Relaxed point defects in Y2Ti3O9 (Pnma)

Each is one defect in a periodic cell, named by the atoms that it adds and removes. Nearby atoms may have rearranged, and its site needn't be the most stable one. Unless it was free, the lattice is the bulk crystal's, which may come from another functional.

N in place of one O atom (NO71Ti24Y16, charge +1), loosely relaxed in r2SCAN:
112
Lattice="0 7.6132 -5.2656 0 7.6132 5.2656 16.3773 0 0" pbc="T T T"
Ti 5.521 7.646 -5.227
O 7.194 7.839 -4.278
N 1.522 8.684 -4.171
O 12.416 7.903 -4.077
O 4.237 7.887 -3.837
O 9.762 8.127 -3.723
O 15.338 7.839 -3.626
O 13.831 5.716 -3.187
O 8.346 5.708 -3.084
O 2.727 5.797 -2.955
Ti 13.63 7.657 -2.662
Y 11.243 9.52 -2.718
Ti 8.212 3.816 -2.62
Ti 2.664 3.966 -2.604
Y 5.101 5.728 -2.551
Y 16.111 5.728 -2.604
Ti 8.2 7.612 -2.623
Ti 2.752 7.717 -2.593
Ti 8.188 11.419 -2.627
Y 0.093 9.496 -2.482
Ti 2.815 11.328 -2.519
O 13.653 9.517 -2.288
O 8.053 9.517 -2.164
O 2.531 9.525 -1.851
O 0.987 7.401 -1.678
O 0.991 11.61 -1.702
O 1.008 4.016 -1.615
O 12.142 4.065 -1.453
O 6.61 4.324 -1.541
O 6.626 7.094 -1.537
O 6.625 11.939 -1.534
O 12.137 7.361 -1.449
O 12.145 11.676 -1.447
O 3.944 4.042 -1.195
O 3.978 7.377 -1.203
O 3.981 11.705 -1.19
O 14.763 4.335 -1.076
O 14.819 7.097 -1.098
O 14.827 11.932 -1.091
O 9.193 4.04 -0.969
O 9.203 7.384 -0.972
O 9.206 11.649 -0.973
O 10.708 1.909 -0.552
O 16.03 1.908 -0.642
O 10.718 9.518 -0.544
O 5.528 1.906 -0.337
O 5.41 9.526 -0.285
O 16.253 9.522 -0.272
Y 3.239 1.883 -0.184
Ti 16.187 3.711 -0.076
Y 13.279 5.756 -0.073
Y 13.298 13.324 -0.104
Ti 16.299 0.092 -0.024
Y 8.442 1.906 0.048
Ti 5.51 3.779 0.012
Ti 10.909 3.851 -0.025
Y 7.936 5.716 -0.042
Ti 0.037 7.509 0.011
Ti 10.896 7.568 -0.017
Ti 5.481 7.66 0.022
Ti 0.031 11.478 0.001
Ti 10.887 11.478 -0.026
Y 7.952 13.325 -0.047
Y 8.461 9.512 0.06
Ti 5.517 11.372 0.062
O 10.96 5.708 0.326
Y 3.123 9.511 0.306
O 10.966 13.327 0.329
O 0.201 13.407 0.448
O 0.175 5.631 0.46
O 5.667 5.69 0.549
O 5.692 13.344 0.553
O 7.179 3.586 0.988
O 7.188 7.835 0.978
O 7.198 11.194 0.976
O 1.516 2.592 1.09
O 1.595 8.028 1.071
O 1.594 11.009 1.08
O 12.421 3.526 1.187
O 12.431 7.851 1.175
O 12.428 11.158 1.165
O 4.173 3.498 1.41
O 9.758 3.296 1.541
O 4.268 7.789 1.459
O 9.769 8.121 1.543
O 9.774 10.914 1.545
O 4.261 11.258 1.456
O 15.368 3.554 1.642
O 15.378 7.772 1.663
O 15.383 11.269 1.676
O 13.841 5.692 2.092
O 8.334 5.714 2.185
O 2.748 5.63 2.308
Y 0.271 9.51 2.443
Ti 13.633 3.767 2.605
Ti 2.673 7.445 2.647
Ti 8.195 7.614 2.635
Ti 13.669 7.676 2.602
Y 11.253 9.505 2.551
Ti 13.625 11.38 2.559
Y 5.133 5.733 2.72
Y 16.117 5.693 2.685
O 13.599 9.522 2.918
O 2.553 9.522 2.984
O 8.064 9.521 3.079
O 1.014 7.405 3.614
O 6.624 7.105 3.732
O 12.142 7.366 3.817
O 3.952 7.385 4.072
O 14.783 7.101 4.174
O 9.203 7.388 4.292
Ti 10.907 7.575 5.239

N in place of one O atom (NO71Ti24Y16, charge +3, atomic moments summing to 1.5 μB), loosely relaxed in r2SCAN:
112
Lattice="0 7.6132 -5.2656 0 7.6132 5.2656 16.3773 0 0" pbc="T T T"
O 7.163 7.833 -4.225
O 1.573 8.112 -4.177
O 12.382 7.855 -4.05
O 4.231 7.898 -3.866
O 15.367 7.836 -3.615
O 9.686 8.188 -3.641
O 13.843 5.711 -3.174
O 8.425 5.666 -3.117
O 2.832 5.7 -2.983
Ti 8.22 7.392 -2.671
Ti 2.701 7.565 -2.658
Y 0.254 9.516 -2.697
Y 11.281 9.517 -2.689
Ti 2.695 3.847 -2.612
Y 16.112 5.71 -2.592
Ti 13.665 7.658 -2.646
Ti 13.666 11.372 -2.645
Y 5.113 5.71 -2.503
O 13.616 9.516 -2.314
O 2.527 9.517 -2.137
O 7.042 9.518 -1.819
O 1.036 4.046 -1.659
O 1.042 7.368 -1.656
O 1.043 11.666 -1.656
O 6.647 4.323 -1.519
O 6.665 6.969 -1.532
O 6.662 12.065 -1.531
O 12.133 4.055 -1.418
O 12.149 7.351 -1.421
O 12.149 11.681 -1.421
O 4.002 4.058 -1.234
O 4.029 7.439 -1.229
O 4.029 11.595 -1.228
O 14.807 4.316 -1.094
O 14.811 7.107 -1.094
O 14.81 11.924 -1.094
O 9.178 4.001 -0.953
O 9.16 7.502 -0.988
N 6.09 9.515 -1.015
O 9.158 11.53 -0.987
O 10.697 1.904 -0.505
O 16.261 1.904 -0.459
O 10.737 9.517 -0.516
O 16.306 9.517 -0.462
O 5.468 1.904 -0.364
Y 7.983 5.724 -0.078
Y 13.312 5.711 -0.081
Y 7.981 13.309 -0.08
Y 13.312 13.322 -0.082
Ti 5.472 0.091 0.015
Ti 5.472 3.717 0.014
Ti 10.927 3.843 -0.02
Ti 16.359 3.809 -0.004
Ti 10.935 7.568 -0.003
Ti 16.37 7.598 -0.011
Ti 16.37 11.435 -0.012
Ti 10.935 11.464 -0.002
Ti 10.926 15.188 -0.02
Y 3.036 1.903 0.074
Y 8.444 1.903 0.094
Ti 5.454 7.506 0.066
Y 2.939 9.516 0.053
Ti 5.455 11.528 0.067
Y 8.538 9.516 0.178
O 10.882 5.714 0.31
O 10.884 13.319 0.311
O 0.135 5.709 0.448
O 0.135 13.323 0.449
O 5.647 5.721 0.571
O 5.647 13.312 0.573
O 7.163 3.589 1.041
O 7.153 7.868 0.995
O 7.152 11.163 0.995
O 1.574 3.309 1.089
O 1.569 8.108 1.105
O 1.571 10.926 1.105
O 12.38 3.566 1.217
O 12.41 7.861 1.208
O 12.41 11.172 1.209
O 4.261 8.03 1.348
O 4.26 11.004 1.349
O 4.231 3.523 1.398
O 9.684 3.231 1.627
O 15.363 7.841 1.65
O 9.752 8.137 1.582
O 9.752 10.894 1.583
O 15.362 11.191 1.65
O 15.366 3.584 1.651
O 13.842 5.709 2.093
O 8.421 5.753 2.152
O 2.832 5.721 2.283
Ti 2.702 3.856 2.608
Ti 8.22 4.026 2.595
Ti 13.679 7.662 2.61
Y 0.252 9.516 2.576
Y 11.278 9.517 2.586
Ti 13.68 11.369 2.609
Y 16.111 5.709 2.672
Ti 2.693 7.574 2.654
Ti 8.173 7.679 2.672
Ti 8.173 11.354 2.672
Y 5.113 5.71 2.762
O 13.613 9.516 2.964
O 7.999 9.516 3.104
O 2.529 9.517 3.17
O 1.036 7.373 3.606
O 6.646 7.098 3.749
O 12.133 7.364 3.847
O 4.002 7.363 4.031
O 14.809 7.102 4.171
O 9.18 7.419 4.311
Ti 16.357 7.61 5.262

N in place of one O atom (NO71Ti24Y16, atomic moments summing to 0.7 μB), loosely relaxed in r2SCAN:
112
Lattice="0 7.6132 -5.2656 0 7.6132 5.2656 16.3773 0 0" pbc="T T T"
O 7.18 7.862 -4.285
O 1.569 8.126 -4.178
O 12.422 7.877 -4.075
O 4.223 7.902 -3.832
O 9.765 8.12 -3.721
O 15.365 7.845 -3.613
O 13.843 5.708 -3.183
O 8.337 5.715 -3.09
O 2.785 5.715 -2.976
Ti 13.657 7.664 -2.658
Y 0.262 9.515 -2.685
Y 11.252 9.516 -2.717
Ti 13.655 11.366 -2.657
Ti 2.719 3.861 -2.614
Y 16.1 5.708 -2.585
Ti 2.711 7.566 -2.637
Ti 8.197 7.611 -2.635
Y 5.126 5.691 -2.549
O 13.602 9.515 -2.297
O 8.056 9.515 -2.177
O 2.523 9.515 -2.087
O 1.012 4.04 -1.66
O 1.01 7.376 -1.662
O 1.011 11.654 -1.663
O 6.621 4.314 -1.533
O 6.618 7.078 -1.543
O 6.619 11.953 -1.545
O 12.146 4.078 -1.44
O 12.14 7.357 -1.441
O 12.141 11.673 -1.441
O 3.953 4.068 -1.193
O 3.967 7.36 -1.203
O 3.968 11.669 -1.202
O 14.803 4.318 -1.091
O 14.805 7.101 -1.095
O 14.805 11.928 -1.095
O 9.205 4.034 -0.971
O 9.191 7.376 -0.97
O 9.19 11.654 -0.969
O 10.698 9.515 -0.55
O 10.726 1.902 -0.546
O 16.24 1.902 -0.47
O 16.238 9.515 -0.46
O 5.411 1.902 -0.361
N 5.513 9.515 -0.327
Y 13.309 5.72 -0.09
Y 13.309 13.312 -0.09
Ti 5.476 0.065 0.021
Y 8.47 1.903 0.05
Ti 5.475 3.741 0.021
Ti 16.366 3.805 -0.008
Ti 10.911 3.861 -0.02
Y 7.932 5.696 -0.048
Ti 0.001 7.61 -0.003
Ti 5.458 7.593 0.006
Ti 10.894 7.569 -0.024
Ti 0 11.421 -0.003
Ti 5.457 11.439 0.006
Ti 10.892 11.461 -0.023
Y 7.931 13.334 -0.048
Ti 10.912 15.169 -0.022
Y 3.062 1.901 0.073
Y 3.06 9.515 0.088
Y 8.393 9.516 0.051
O 10.965 5.712 0.337
O 10.965 13.318 0.337
O 0.136 5.706 0.457
O 0.136 13.324 0.457
O 5.667 5.665 0.564
O 5.667 13.366 0.563
O 7.181 3.556 0.98
O 7.168 7.813 1
O 7.17 11.219 0.999
O 1.571 3.294 1.088
O 1.568 8.119 1.089
O 1.57 10.913 1.089
O 12.422 3.54 1.191
O 12.414 7.882 1.194
O 12.413 11.149 1.194
O 4.223 3.516 1.433
O 4.234 7.874 1.44
O 4.235 11.158 1.44
O 9.764 3.296 1.545
O 9.754 8.123 1.541
O 9.754 10.906 1.542
O 15.364 3.572 1.653
O 15.362 7.845 1.653
O 15.362 11.186 1.653
O 13.843 5.709 2.082
O 8.336 5.703 2.175
O 2.787 5.704 2.292
Y 11.241 9.516 2.545
Ti 8.196 3.808 2.63
Ti 2.71 3.855 2.628
Ti 8.191 7.613 2.63
Ti 13.652 7.666 2.609
Y 0.267 9.515 2.571
Ti 8.191 11.42 2.629
Ti 13.65 11.364 2.609
Y 5.126 5.725 2.718
Y 16.1 5.709 2.681
Ti 2.72 7.562 2.652
O 13.592 9.515 2.975
O 8.053 9.515 3.091
O 2.531 9.515 3.166
O 1.01 7.377 3.606
O 6.619 7.106 3.733
O 12.146 7.338 3.825
O 3.953 7.351 4.073
O 14.804 7.098 4.174
O 9.206 7.383 4.293
Ti 16.368 7.613 5.257

N in place of one O atom (NO71Ti24Y16, charge +2, atomic moments summing to 0.8 μB), loosely relaxed in r2SCAN:
112
Lattice="0 7.6132 -5.2656 0 7.6132 5.2656 16.3773 0 0" pbc="T T T"
Ti 16.311 7.619 -5.254
O 7.182 7.852 -4.312
O 1.569 8.1 -4.161
O 12.425 7.874 -4.082
O 4.261 7.882 -3.811
O 9.752 8.149 -3.756
O 15.377 7.839 -3.567
O 13.852 5.713 -3.158
O 8.317 5.741 -3.078
O 2.888 5.665 -3.024
Ti 2.692 7.519 -2.708
Ti 13.626 7.679 -2.656
Y 11.245 9.512 -2.733
Ti 13.607 11.384 -2.655
Y 16.068 5.734 -2.558
Ti 8.172 7.716 -2.638
Y 0.257 9.501 -2.639
Ti 2.577 3.866 -2.509
Y 5.166 5.801 -2.479
O 13.588 9.522 -2.292
O 2.548 9.508 -2.191
O 8.046 9.552 -2.184
O 1.029 4.099 -1.608
O 6.654 4.346 -1.566
O 1.077 7.356 -1.609
O 1.037 11.628 -1.622
O 6.638 11.985 -1.606
O 12.158 4.085 -1.452
O 6.609 7.212 -1.528
O 4.073 4.026 -1.354
O 12.15 7.353 -1.443
O 12.167 11.719 -1.439
O 3.961 7.443 -1.173
O 3.998 11.702 -1.216
O 14.805 4.318 -1.066
O 14.816 7.124 -1.062
O 9.222 4.043 -0.999
O 9.215 7.42 -1.006
O 9.224 11.683 -1.016
O 14.838 11.911 -1.042
O 10.731 1.917 -0.567
O 10.741 9.541 -0.556
O 5.42 1.888 -0.356
O 16.211 1.905 -0.447
O 0.031 9.499 -0.392
Ti 5.531 11.586 -0.189
Ti 10.902 3.869 -0.077
Y 7.953 5.743 -0.117
Y 13.293 5.725 -0.074
Y 13.287 13.323 -0.056
Ti 5.482 0.051 -0.001
Y 8.461 1.928 0.004
Ti 5.51 3.719 -0.028
Ti 10.895 7.564 -0.029
Ti 16.327 7.557 0.037
Y 2.767 9.338 -0.015
Y 8.499 9.549 0.039
Ti 10.903 11.483 -0.025
Ti 16.355 11.464 0.018
Y 8.002 13.379 -0.043
Y 3.079 1.893 0.149
Ti 16.281 3.786 0.059
Ti 5.399 7.581 0.073
N 5.212 9.663 0.202
O 10.957 5.719 0.321
O 10.926 13.34 0.331
O 0.108 5.692 0.489
O 5.67 5.71 0.47
O 0.155 13.314 0.499
O 5.646 13.314 0.618
O 7.193 3.592 0.943
O 7.246 11.248 0.909
O 7.148 7.891 0.956
O 1.559 3.3 1.094
O 12.432 3.558 1.187
O 12.426 7.864 1.191
O 1.534 8.045 1.2
O 4.585 10.361 1.18
O 1.687 10.915 1.16
O 12.448 11.182 1.177
O 4.232 3.611 1.375
O 9.776 3.306 1.521
O 4.207 7.696 1.513
O 9.753 8.139 1.515
O 9.79 10.929 1.522
O 15.377 3.564 1.696
O 15.352 7.829 1.679
O 15.41 11.195 1.696
O 8.345 5.73 2.108
O 13.863 5.701 2.105
O 2.703 5.698 2.349
Y 11.248 9.518 2.524
Ti 2.671 3.873 2.601
Ti 8.287 3.897 2.555
Y 5.064 5.745 2.613
Ti 13.623 7.65 2.618
Ti 8.151 7.68 2.609
Y 0.228 9.481 2.591
Ti 13.65 11.361 2.605
Ti 8.183 11.487 2.566
Y 16.123 5.706 2.713
Ti 2.679 7.57 2.754
O 13.602 9.514 2.961
O 8.035 9.528 3.05
O 2.494 9.504 3.262
O 6.604 7.082 3.714
O 0.984 7.366 3.675
O 12.145 7.342 3.822
O 3.946 7.321 4.126
O 14.797 7.085 4.211
O 9.206 7.418 4.25
Ti 10.894 7.577 5.226

N in place of one O atom (NO143Ti48Y32, charge -1), relaxed in r2SCAN:
224
Lattice="0 7.6132 -10.5311 0 7.6132 10.5311 16.3773 0 0" pbc="T T T"
O 7.18 7.841 -9.554
O 1.567 8.125 -9.446
O 12.427 7.878 -9.343
O 4.229 7.871 -9.091
O 9.773 8.12 -8.988
O 15.364 7.848 -8.873
Ti 2.726 7.555 -7.868
Ti 8.191 7.603 -7.894
Ti 13.656 7.666 -7.914
Y 5.123 5.699 -7.804
Y 16.106 5.712 -7.845
O 13.598 9.516 -7.56
O 2.526 9.517 -7.356
O 8.072 9.517 -7.449
O 1.006 7.381 -6.922
O 6.632 7.078 -6.817
O 12.141 7.356 -6.709
O 3.942 7.318 -6.466
O 14.801 7.103 -6.356
O 9.196 7.371 -6.237
O 10.699 9.517 -5.817
O 16.228 9.517 -5.731
N 5.471 9.517 -5.627
Y 13.31 5.715 -5.351
Ti 16.375 3.806 -5.264
Ti 10.908 3.861 -5.281
Y 7.915 5.699 -5.297
Ti -0.001 7.617 -5.263
Ti 10.898 7.567 -5.283
Ti 5.49 7.725 -5.281
Ti 5.489 11.309 -5.281
Ti -0.001 11.416 -5.264
Y 3.067 9.516 -5.184
Y 8.409 9.517 -5.211
O 10.97 5.711 -4.93
O 0.136 5.71 -4.803
O 5.677 5.654 -4.705
O 7.193 3.553 -4.281
O 7.201 7.801 -4.272
O 7.201 11.233 -4.272
O 1.565 3.296 -4.174
O 1.559 8.125 -4.172
O 1.559 10.908 -4.172
O 12.423 3.547 -4.076
O 12.421 7.876 -4.077
O 12.422 11.157 -4.077
O 4.217 3.528 -3.82
O 4.212 7.856 -3.822
O 4.211 11.177 -3.822
O 9.77 3.293 -3.721
O 9.767 8.125 -3.72
O 9.768 10.908 -3.721
O 15.366 3.572 -3.607
O 15.364 7.849 -3.607
O 15.364 11.184 -3.607
O 13.853 5.711 -3.185
O 8.352 5.698 -3.072
O 2.769 5.704 -2.954
Ti 13.657 7.665 -2.651
Y 0.268 9.516 -2.674
Y 11.255 9.516 -2.718
Ti 13.657 11.368 -2.651
Ti 8.191 3.801 -2.628
Ti 13.659 3.757 -2.649
Ti 2.723 3.856 -2.613
Y 5.13 5.716 -2.565
Y 16.115 5.712 -2.578
Ti 2.738 7.569 -2.632
Ti 8.197 7.608 -2.631
Ti 8.197 11.425 -2.631
Ti 2.737 11.464 -2.632
Y 5.13 13.317 -2.565
Y 16.114 13.321 -2.579
O 13.602 1.903 -2.298
O 13.6 9.516 -2.294
O 8.059 9.517 -2.167
O 2.518 1.903 -2.068
O 8.066 1.903 -2.149
O 2.52 9.516 -2.078
O 1.005 4.037 -1.654
O 1.005 7.383 -1.651
O 1.006 11.65 -1.651
O 6.619 4.318 -1.541
O 6.621 7.101 -1.536
O 6.621 11.932 -1.536
O 12.149 4.07 -1.444
O 12.149 7.349 -1.443
O 12.149 11.684 -1.442
O 3.96 4.07 -1.192
O 3.958 7.354 -1.186
O 3.958 11.678 -1.186
O 14.805 4.318 -1.093
O 14.804 7.103 -1.091
O 14.804 11.93 -1.091
O 9.207 4.037 -0.965
O 9.208 7.38 -0.965
O 9.208 11.653 -0.965
O 10.722 9.516 -0.552
O 10.725 1.903 -0.549
O 16.229 1.904 -0.461
O 16.23 9.517 -0.452
O 5.415 1.903 -0.33
O 5.415 9.516 -0.333
Y 7.924 5.71 -0.053
Y 13.32 5.71 -0.085
Y 7.923 13.323 -0.053
Y 13.32 13.323 -0.084
Ti 0.004 0.003 0.003
Ti 5.467 0.046 0.017
Ti 0.005 3.804 0.003
Ti 5.467 3.76 0.017
Ti 10.912 3.858 -0.014
Ti 0.005 7.612 -0.004
Ti 10.912 7.561 -0.015
Ti 5.466 7.66 0.017
Ti 0.005 11.421 -0.003
Ti 5.466 11.373 0.016
Ti 10.912 11.471 -0.015
Ti 10.911 15.174 -0.014
Y 3.067 1.903 0.094
Y 8.464 1.903 0.07
Y 3.067 9.516 0.081
Y 8.462 9.516 0.056
O 10.98 5.71 0.338
O 10.98 13.322 0.338
O 0.133 5.709 0.465
O 0.132 13.324 0.465
O 5.664 5.711 0.559
O 5.664 13.322 0.558
O 7.18 3.579 0.977
O 7.18 7.846 0.976
O 7.18 11.187 0.976
O 1.567 3.295 1.085
O 1.57 8.129 1.089
O 1.57 10.904 1.089
O 12.428 3.542 1.188
O 12.426 7.879 1.191
O 12.426 11.154 1.191
O 4.229 3.548 1.44
O 4.231 7.878 1.445
O 4.231 11.154 1.445
O 9.773 3.3 1.542
O 9.77 8.124 1.541
O 9.77 10.909 1.541
O 15.364 3.573 1.658
O 15.365 7.845 1.661
O 15.365 11.188 1.661
O 13.849 5.709 2.083
O 13.849 13.324 2.083
O 8.344 5.715 2.162
O 8.344 13.318 2.163
O 2.766 5.719 2.284
O 2.766 13.314 2.283
Y 0.271 1.903 2.579
Y 11.25 1.904 2.552
Ti 8.191 3.816 2.637
Ti 13.657 3.753 2.617
Ti 2.718 7.563 2.649
Ti 8.189 7.61 2.633
Ti 13.658 7.664 2.617
Y 0.262 9.517 2.583
Y 11.25 9.517 2.55
Ti 8.189 11.423 2.633
Ti 13.659 11.369 2.618
Ti 2.717 11.47 2.649
Ti 2.726 3.864 2.663
Y 5.123 5.721 2.727
Y 16.106 5.708 2.686
O 13.598 9.516 2.971
O 8.064 9.517 3.088
O 2.518 9.517 3.178
O 1.005 4.039 3.609
O 1.006 7.379 3.609
O 1.006 11.654 3.609
O 6.633 4.342 3.714
O 6.622 7.118 3.719
O 6.622 11.916 3.719
O 12.142 4.064 3.822
O 12.145 7.347 3.823
O 12.145 11.686 3.823
O 3.942 4.102 4.065
O 3.951 7.358 4.075
O 3.951 11.675 4.075
O 14.801 4.317 4.175
O 14.801 7.1 4.176
O 14.8 11.933 4.176
O 9.197 4.05 4.294
O 9.204 7.378 4.292
O 9.204 11.655 4.291
O 10.723 9.517 4.717
O 16.227 9.517 4.804
O 5.409 9.517 4.944
Ti 10.898 3.853 5.248
Y 7.915 5.721 5.234
Y 13.311 5.704 5.18
Ti 10.908 7.559 5.251
Ti 16.375 7.614 5.267
Ti 5.467 7.659 5.294
Y 3.063 9.516 5.345
Y 8.462 9.516 5.309
Ti 5.467 11.374 5.294
O 10.97 5.708 5.602
O 0.136 5.71 5.728
O 5.677 5.766 5.826
O 7.194 7.867 6.25
O 1.565 8.123 6.357
O 12.423 7.873 6.456
O 4.217 7.892 6.711
O 9.77 8.127 6.81
O 15.365 7.847 6.924
O 13.853 5.709 7.347
O 8.352 5.722 7.46
O 2.768 5.716 7.577
Y 11.256 9.517 7.815
Ti 2.723 7.564 7.918
Ti 8.191 7.619 7.903
Ti 13.659 7.662 7.882
Y 0.268 9.517 7.85
O 1.005 7.382 8.877
O 6.619 7.101 8.99
O 12.149 7.35 9.088
O 3.961 7.349 9.339
O 14.804 7.102 9.438
O 9.206 7.383 9.567

In in place of one Ti atom (InO72Ti23Y16, charge -1), loosely relaxed in r2SCAN:
112
Lattice="0 7.6132 -5.2656 0 7.6132 5.2656 16.3773 0 0" pbc="T T T"
O 7.183 7.848 -4.287
O 12.419 7.872 -4.09
O 1.682 8.219 -4.107
O 4.287 7.894 -3.798
O 9.751 8.12 -3.725
O 15.344 7.901 -3.456
O 13.832 5.707 -3.169
O 8.333 5.71 -3.09
O 2.823 5.732 -2.983
Y 11.229 9.5 -2.719
Ti 13.641 11.355 -2.66
Ti 8.189 3.807 -2.633
Ti 2.713 3.886 -2.611
Ti 2.726 7.581 -2.609
Ti 8.19 7.614 -2.634
Ti 13.657 7.678 -2.649
Y 0.308 9.544 -2.633
Y 5.133 5.725 -2.548
Y 16.073 5.712 -2.512
O 13.523 9.525 -2.266
O 8.05 9.52 -2.17
O 2.555 9.546 -2.034
O 1.039 4.091 -1.668
O 1.023 7.381 -1.654
O 1.016 11.681 -1.652
O 6.62 4.324 -1.544
O 6.628 7.102 -1.542
O 6.628 11.939 -1.542
O 12.127 4.058 -1.445
O 12.108 7.337 -1.446
O 12.127 11.705 -1.444
O 3.959 4.075 -1.185
O 3.98 7.358 -1.179
O 3.979 11.714 -1.187
O 14.784 4.326 -1.089
O 14.772 7.107 -1.054
O 14.793 11.898 -1.101
O 9.19 4.034 -0.975
O 9.193 7.384 -0.977
O 9.196 11.654 -0.975
O 16.245 2.02 -0.573
O 10.703 1.899 -0.548
O 10.707 9.52 -0.545
O 16.242 9.505 -0.441
O 5.435 1.912 -0.349
O 5.439 9.529 -0.34
Y 7.93 5.715 -0.052
Y 13.284 5.707 -0.113
Y 13.284 13.285 -0.071
In 0 0.001 0
Ti 5.464 0.06 0.031
Y 8.45 1.896 0.049
Ti 0.003 3.784 -0.009
Ti 5.48 3.765 0.02
Ti 10.901 3.848 -0.022
Ti 0 7.615 0
Ti 10.906 7.556 -0.02
Ti 5.472 7.672 0.021
Ti 5.476 11.38 0.023
Ti 16.374 11.445 0.01
Ti 10.897 11.463 -0.019
Y 7.928 13.332 -0.047
Ti 10.914 15.169 -0.03
Y 3.094 1.944 0.071
Y 3.094 9.522 0.112
Y 8.448 9.513 0.053
O 10.939 5.699 0.34
O 10.943 13.316 0.349
O 0.135 5.723 0.441
O 5.671 5.708 0.546
O 5.674 13.33 0.548
O 0.134 13.208 0.574
O 7.181 3.575 0.975
O 7.184 7.844 0.978
O 7.187 11.195 0.976
O 1.584 3.33 1.101
O 1.605 8.121 1.054
O 1.593 10.902 1.089
O 12.398 3.515 1.188
O 12.397 7.871 1.179
O 12.419 11.154 1.186
O 4.251 3.524 1.445
O 4.27 7.891 1.447
O 4.25 11.17 1.445
O 9.749 3.29 1.542
O 9.75 8.126 1.543
O 9.757 10.905 1.544
O 15.361 3.547 1.653
O 15.355 7.847 1.655
O 15.338 11.137 1.668
O 13.822 5.682 2.034
O 8.328 5.709 2.171
O 2.855 5.703 2.266
Y 0.303 9.517 2.513
Y 11.245 9.503 2.549
Ti 8.189 3.807 2.633
Y 16.069 5.685 2.633
Ti 2.721 7.55 2.649
Ti 8.188 7.614 2.635
Ti 13.652 7.647 2.609
Ti 13.665 11.343 2.612
Ti 2.736 3.874 2.66
Y 5.148 5.729 2.719
O 13.554 9.497 2.983
O 8.044 9.519 3.091
O 2.545 9.521 3.169
O 1.033 7.327 3.456
O 6.627 7.108 3.726
O 12.09 7.334 3.798
O 14.696 7.01 4.107
O 3.958 7.357 4.091
O 9.194 7.38 4.288

In in place of one Ti atom (InO72Ti23Y16, charge +1), loosely relaxed in r2SCAN:
112
Lattice="0 7.6132 -5.2656 0 7.6132 5.2656 16.3773 0 0" pbc="T T T"
Ti 5.483 7.67 -5.195
O 7.175 7.882 -4.256
O 1.526 8.059 -4.173
O 12.414 7.887 -4.081
O 4.193 7.779 -3.793
O 9.754 8.119 -3.713
O 15.331 7.828 -3.643
O 13.816 5.704 -3.186
O 8.355 5.707 -3.069
O 2.739 5.701 -2.902
Ti 13.635 7.647 -2.663
Y 0.189 9.468 -2.668
Y 11.242 9.517 -2.713
O 4.67 11.179 -2.722
Ti 13.658 11.346 -2.666
Ti 8.341 3.847 -2.636
Ti 2.656 3.876 -2.628
Y 16.083 5.693 -2.63
Y 5.048 5.774 -2.584
Ti 2.678 7.603 -2.584
Ti 8.184 7.651 -2.607
O 13.604 9.502 -2.295
O 8.042 9.523 -2.162
O 2.436 9.448 -2.018
O 0.97 4.011 -1.72
O 0.953 7.338 -1.672
O 0.849 11.659 -1.684
O 6.571 4.297 -1.586
O 12.125 4.058 -1.457
O 6.611 7.081 -1.539
O 12.126 7.342 -1.454
O 12.109 11.674 -1.483
O 6.726 12.006 -1.439
O 4.192 11.68 -1.334
O 3.945 7.374 -1.171
O 3.897 4.012 -1.092
O 14.782 4.308 -1.117
O 14.789 7.078 -1.106
O 14.731 11.907 -1.111
O 9.187 7.394 -0.958
O 9.222 11.64 -0.96
O 9.175 4.061 -0.942
O 10.714 1.915 -0.533
O 16.183 1.851 -0.55
O 10.719 9.512 -0.539
O 5.47 9.544 -0.352
O 16.191 9.483 -0.442
Ti 5.553 3.819 -0.169
Y 2.986 1.683 -0.121
O 5.264 1.965 -0.077
Y 13.302 5.696 -0.109
Ti 10.932 11.464 -0.064
Y 13.303 13.321 -0.09
Ti 10.929 3.847 -0.002
Ti 16.326 3.778 -0.045
Y 7.934 5.745 -0.007
Ti 10.917 7.555 -0.02
Ti 16.357 7.575 -0.028
Ti 5.473 7.698 -0.006
Y 8.476 9.509 0.049
Ti 16.338 11.413 -0.023
Y 7.995 13.368 -0.037
Ti 10.919 15.176 -0.015
Y 8.479 1.919 0.084
Y 3.089 9.528 0.119
Ti 5.624 11.359 0.103
O 10.962 5.709 0.339
O 10.96 13.325 0.328
O 0.072 13.302 0.418
O 0.146 5.658 0.465
O 5.609 5.663 0.516
O 5.707 13.356 0.565
O 1.549 3.133 0.863
O 7.175 3.601 0.975
O 7.161 7.832 0.998
O 1.574 8.105 1.036
O 1.566 10.944 1.037
O 7.236 11.173 1.02
O 12.408 3.515 1.174
O 12.41 7.882 1.176
O 12.424 11.149 1.164
O 4.285 7.972 1.425
O 4.231 11.252 1.384
O 9.755 8.134 1.549
O 9.756 3.305 1.556
O 15.34 3.535 1.615
O 15.354 7.807 1.644
O 9.792 10.913 1.568
O 15.335 11.178 1.642
O 13.809 5.691 2.062
O 2.975 5.811 2.112
O 8.289 5.734 2.204
In 2.569 3.858 2.474
Ti 2.712 7.525 2.548
Y 0.247 9.498 2.505
Ti 8.179 3.841 2.642
Ti 13.642 7.66 2.594
Y 11.269 9.502 2.567
Ti 13.641 11.359 2.586
Y 16.026 5.716 2.673
Y 5.248 5.833 2.72
Ti 8.208 7.685 2.656
O 2.517 9.528 3.041
O 13.592 9.503 2.952
O 8.07 9.542 3.118
O 1.047 7.349 3.586
O 6.647 7.21 3.794
O 12.132 7.359 3.812
O 14.779 7.081 4.144
O 3.971 7.408 4.06
O 9.221 7.406 4.29
Ti 16.345 7.613 5.229
